Relaxed point defects in CoZnPt2 (P4/mmm)

Each is one defect in a periodic cell, named by the atoms that it adds and removes. Nearby atoms may have rearranged, and its site needn't be the most stable one. Unless it was free, the lattice is the bulk crystal's, which may come from another functional.

One Co vacancy (Co15Pt32Zn16, net moment 37.9 μB), relaxed in r2SCAN:
63
Lattice="-5.5398 -5.5398 7.1875 -5.5398 5.5398 7.1875 -22.1594 0 14.375" pbc="T T T"
Zn -2.77 -2.77 3.594
Zn -5.54 0 3.594
Zn -2.77 2.77 3.594
Pt -6.929 -1.387 5.4
Pt -6.929 1.387 5.4
Co -8.305 -2.775 7.187
Co -5.54 -2.728 7.187
Co -11.08 0 7.187
Co -8.297 0 7.187
Co -5.54 0 7.187
Co -5.54 2.728 7.187
Co -8.305 2.775 7.187
Pt -6.906 -4.173 8.916
Pt -6.906 4.173 8.916
Pt -9.696 -1.383 8.96
Pt -6.929 -1.387 8.975
Pt -9.696 1.383 8.96
Pt -6.929 1.387 8.975
Zn -13.85 -2.77 10.781
Zn -11.08 -2.75 10.795
Zn -16.62 0 10.781
Zn -13.83 0 10.795
Zn -11.08 0 10.811
Zn -8.329 0 10.795
Zn -13.85 2.77 10.781
Zn -11.08 2.75 10.795
Pt -15.236 -4.156 12.602
Pt -18.006 -1.389 12.587
Pt -15.233 -1.389 12.587
Pt -12.446 -1.366 12.646
Pt -18.006 1.389 12.587
Pt -15.233 1.389 12.587
Pt -12.446 1.366 12.646
Pt -15.236 4.156 12.602
Co -19.394 -2.765 14.375
Co -16.62 -2.757 14.375
Co -19.347 0 14.375
Co -16.62 0 14.375
Co -13.892 0 14.375
Co -19.394 2.765 14.375
Co -16.62 2.757 14.375
Pt -18.003 -4.156 16.147
Pt -20.793 -1.366 16.104
Pt -20.793 1.366 16.104
Pt -18.003 4.156 16.147
Pt -18.006 -1.389 16.162
Pt -15.233 -1.389 16.162
Pt -18.006 1.389 16.162
Pt -15.233 1.389 16.162
Zn -22.159 0 17.939
Zn -22.159 -2.75 17.955
Zn -24.91 0 17.955
Zn -19.409 0 17.955
Zn -22.159 2.75 17.955
Pt -26.333 -4.173 19.834
Pt -26.31 -1.387 19.775
Pt -23.543 -1.383 19.79
Pt -26.31 1.387 19.775
Pt -23.543 1.383 19.79
Pt -26.333 4.173 19.834
Co -24.942 0 21.562
Pt -26.31 -1.387 23.35
Pt -26.31 1.387 23.35
